Relaxed surfaces of KAgPS3 (C2/m)

Miller indices refer to the conventional cell with roughly a = 12.3 Å, b = 7.0 Å, c = 8.0 Å, beta = 114.2°. A slab's termination, or an adsorbate's site, needn't be the most stable one. Unless it was free, the lattice is the bulk crystal's, which may come from another functional.

A (100) slab (4 Ag, 4 K, 4 P and 12 S atoms), relaxed in r2SCAN+rVV10:
24
Lattice="6.8328 0 0 0 7.9519 0 0 0 25.1765" pbc="T T F"
S 3.416 5.471 7.777
K 0 4.87 8.105
S 1.701 2.295 9.194
S 5.132 2.295 9.194
P 3.416 5.129 9.725
Ag 1.626 0.06 9.984
Ag 5.207 0.06 9.984
P 3.416 2.898 10.144
S 1.73 5.759 10.721
S 5.103 5.759 10.721
K 0 3.233 11.989
S 3.416 2.546 12.109
S 0 0.082 13.068
K 3.416 7.346 13.187
S 1.686 4.82 14.455
S 5.146 4.82 14.455
P 0 7.682 15.033
Ag 1.79 2.568 15.193
Ag 5.042 2.568 15.193
P 0 5.451 15.452
S 1.716 0.333 15.983
S 5.117 0.333 15.983
K 3.416 5.71 17.072
S 0 5.109 17.399

A (111) slab (6 Ag, 6 K, 6 P and 18 S atoms), relaxed in r2SCAN+rVV10 with the first 14 atoms held:
36
Lattice="6.7551 0 0 0.3622 10.4779 0 0 0 27.4192" pbc="T T F"
S 0.555 2.806 11.654
P 6.688 6.088 11.773
Ag 6.325 9.484 11.98
S 4.844 5.516 12.462
S 2.691 10.352 12.943
S 1.333 6.268 13.18
S 5.573 0.626 13.661
Ag 4.454 7.136 14.143
P 3.729 0.054 14.35
S 3.107 3.336 14.47
K 6.489 3.592 14.736
K 0.834 8.691 15.38
S 4.217 8.948 15.646
P 3.233 1.752 15.765
S 1.539 0.061 8.25
P 3.229 1.058 8.452
Ag 3.693 3.383 8.679
S 6.146 4.073 8.738
S 4.986 10.429 9.379
Ag 6.655 1.356 9.676
S 2.376 5.053 9.821
P 0.536 4.395 10.387
S 6.573 7.669 10.466
K 3.138 7.958 10.716
K 3.857 2.494 11.669
Ag 2.765 5.202 15.916
S 1.4 1.212 16.522
S 5.984 5.941 16.738
S 4.645 1.923 17.174
S 2.352 6.868 17.564
Ag 1.025 3.097 17.929
P 0.439 6.424 18.296
K 3.768 9.588 18.61
K 4.172 4.735 19.078
S 6.581 7.997 19.361
S 0.657 4.764 19.569

A (30-1) slab (12 Ag, 12 K, 12 P and 36 S atoms), relaxed in r2SCAN+rVV10 with the first 26 atoms held:
72
Lattice="6.8328 0 0 0 21.3112 0 0 0 27.2047" pbc="T T F"
Ag 1.566 6.94 11.662
Ag 5.267 6.94 11.662
P 0 18.678 11.995
S 1.718 9.256 12.123
S 5.115 9.256 12.123
K 0 12.056 12.186
S 3.416 12.717 12.363
S 0 15.289 12.901
K 3.416 15.95 13.078
S 1.699 18.75 13.141
S 5.134 18.75 13.141
P 3.416 9.328 13.269
Ag 1.85 21.066 13.602
Ag 4.982 21.066 13.602
P 3.416 11.493 13.936
S 1.699 2.071 14.064
S 5.134 2.071 14.064
K 3.416 4.871 14.126
S 0 5.532 14.304
S 3.416 8.103 14.841
K 0 8.764 15.019
S 1.718 11.564 15.082
S 5.115 11.564 15.082
P 0 2.142 15.21
Ag 1.566 13.88 15.543
Ag 5.267 13.88 15.543
S 2.004 2.078 8.085
K 0.048 4.948 8.366
S 3.501 5.7 8.432
S 5.384 2.08 8.528
P 0.014 10.932 8.539
S 0.018 8.936 8.815
K 3.424 9.035 9.245
P 3.592 2.305 9.348
S 1.748 11.768 9.295
S 5.099 11.753 9.277
Ag 1.287 0.145 9.388
Ag 1.612 14.087 9.665
Ag 5.237 14.067 9.662
P 3.461 4.49 10.01
S 1.714 16.411 10.188
S 5.138 16.388 10.175
K 3.506 19.19 10.32
S 6.628 19.87 10.367
S 3.306 1.163 11.038
S 1.735 4.63 11.129
S 5.103 4.643 11.242
P 0.005 16.495 11.306
K 6.75 2.051 11.38
K 0.083 18.77 15.825
P 6.828 4.325 15.899
S 1.73 16.178 15.963
S 5.098 16.19 16.075
S 3.526 19.658 16.166
S 0.204 0.951 16.838
K 3.327 1.63 16.885
S 1.695 4.433 17.03
S 5.118 4.409 17.017
P 3.372 16.331 17.195
Ag 5.221 6.733 17.54
Ag 1.596 6.753 17.543
Ag 5.546 20.676 17.817
S 1.734 9.067 17.928
S 5.085 9.053 17.909
P 3.241 18.515 17.857
K 3.409 11.786 17.959
S 6.815 11.885 18.39
P 6.819 9.888 18.665
S 1.448 18.741 18.676
S 3.332 15.12 18.773
K 6.784 15.872 18.839
S 4.829 18.742 19.12

A (310) slab (8 Ag, 8 K, 8 P and 24 S atoms), relaxed in r2SCAN+rVV10 with the first 20 atoms held:
48
Lattice="7.9519 0 0 2.6279 11.4934 0 0 0 28.7736" pbc="T T F"
Ag 2.628 6.797 12.003
K 3.231 0.923 12.568
P 5.496 8.554 12.629
S 4.875 6.603 12.721
S 8.333 10.291 12.96
K 7.349 4.477 13.114
P 7.711 8.339 13.052
Ag 2.628 10.097 13.678
S 2.567 4.046 13.964
S 4.875 9.632 14.259
S 5.705 1.861 14.515
S 8.012 7.448 14.809
Ag 7.952 1.397 15.096
P 2.868 3.154 15.721
K 3.231 7.016 15.66
S 2.247 1.202 15.813
P 5.083 2.939 16.145
S 5.705 4.891 16.053
K 7.349 10.57 16.206
Ag 7.952 4.696 16.77
S 5.105 3.539 7.897
S 0.317 1.201 8.295
Ag 2.591 1.096 8.93
P 5.465 2.538 9.549
S 4.796 0.599 9.615
K 5.767 6.194 9.613
P 7.684 2.295 9.912
S 8.325 4.25 9.873
K 9.924 10.186 10.146
Ag 2.617 3.944 10.556
S 5.202 9.413 10.856
S 4.842 3.511 11.267
S 8.346 7.287 11.392
S 8.018 1.43 11.702
S 2.562 10.063 17.071
S 2.233 4.206 17.382
S 5.738 7.983 17.507
S 5.378 2.081 17.918
Ag 7.963 7.55 18.218
K 0.656 1.307 18.628
S 2.254 7.243 18.901
P 2.896 9.198 18.862
K 4.813 5.299 19.161
P 5.115 8.956 19.224
S 5.784 10.895 19.159
Ag 7.989 10.398 19.844
S 10.263 10.293 20.478
S 5.475 7.954 20.876
